Relaxed surfaces of LaTa2Ge2 (I4/mmm)

Miller indices refer to the conventional cell with roughly a = 4.1 Å, c = 12.3 Å. A slab's termination, or an adsorbate's site, needn't be the most stable one. Unless it was free, the lattice is the bulk crystal's, which may come from another functional.

A (001) slab with La beyond the crystal's formula (Ge4La3Ta4), relaxed in r2SCAN+rVV10:
11
Lattice="4.1024 0 0 0 4.1024 0 0 0 27.8229" pbc="T T F"
La 0 0 8.002
Ge 2.051 2.051 9.031
Ta 2.051 0 10.859
Ta 0 2.051 10.859
Ge 0 0 12.598
La 2.051 2.051 13.911
Ge 0 0 15.225
Ta 2.051 0 16.964
Ta 0 2.051 16.964
Ge 2.051 2.051 18.792
La 0 0 19.821

A (001) slab with Ge2La2 beyond the crystal's formula (Ge10La6Ta8), relaxed in r2SCAN+rVV10:
24
Lattice="5.8016 0 0 0 5.8016 0 0 0 30.4454" pbc="T T F"
Ge 0 0 7.926
La 2.901 0 9.076
La 0 2.901 9.076
Ge 2.901 2.901 10.334
Ge 0 0 10.424
Ta 1.457 1.457 12.178
Ta 4.345 1.457 12.178
Ta 1.457 4.345 12.178
Ta 4.345 4.345 12.178
Ge 2.901 0 13.914
Ge 0 2.901 13.914
La 0 0 15.223
La 2.901 2.901 15.223
Ge 2.901 0 16.531
Ge 0 2.901 16.531
Ta 1.457 1.457 18.268
Ta 4.345 1.457 18.268
Ta 1.457 4.345 18.268
Ta 4.345 4.345 18.268
Ge 0 0 20.021
Ge 2.901 2.901 20.111
La 2.901 0 21.369
La 0 2.901 21.369
Ge 0 0 22.52
